Crystal record: Sb4In2Se7SCl2 (P1)

Sb4In2Se7SCl2 was derived from Bi2InSe4Cl (C2/m; itself a constructed crystal) by replacing Bi by Sb, then replacing 12.5% of the Se by S in an ordered pattern.

Method
PBEsol: plane-wave DFT (VASP), gave the structure
HSE06: hybrid DFT (VASP), at the PBEsol geometry

Computing times, on virtual CPUs of a shared AMD EPYC server
Method | k-points | One run
PBEsol (VASP) | 4×3×3 | 5.3 min on 2 CPUs
HSE06 (VASP) | 2×2×2 | 4.4 min on 16 CPUs
One run is the wall time to compute the 16-atom cell from scratch, at fixed geometry with those k-points, plus any analysis of its bands, orbitals and charges, which differs between methods.

Spin-orbit coupling is left out of the properties listed below, though the crystal holds Sb. The formation energy's elemental references include the S8 molecule.

Properties
Method | Band gap (eV) | Formation energy (eV/atom) | Volume per atom (Å³)
PBEsol | 0.82 | −0.440 | 24.30
HSE06 | 1.52 | n/a | n/a

In PBEsol the gap is indirect; the valence edge is mainly Se p; the conduction edge is mainly Sb p, Se p and In s.

Stability
At 0 K, the machine-learned potential PET-OMAD-S finds no imaginary vibration in a supercell of 32 atoms. Its PBEsol energy of mixing from Sb2InSe4Cl and Sb2InS4Cl in the C2/m structure is +3 meV/atom.

Structure
The crystal is triclinic, P1 (No. 1), with a = 6.619 Å, b = 7.941 Å, c = 8.437 Å, α = 103.6°, β = 103.4°, γ = 107.5°. Its sites are Cl (0.502, 0.002, 0.499), (0.501, 0.499, 0.499); S (0.976, 0.074, 0.317); Se (0.999, 0.582, 0.326), (0.003, 0.920, 0.675), (0.005, 0.418, 0.672), (0.318, 0.845, 0.059), (0.319, 0.344, 0.061), (0.684, 0.155, 0.940), (0.683, 0.656, 0.941); In (0.002, 0.002, 0.008), (0.000, 0.500, 0.999); Sb (0.318, 0.260, 0.726), (0.317, 0.760, 0.722), (0.689, 0.746, 0.279), (0.686, 0.237, 0.276).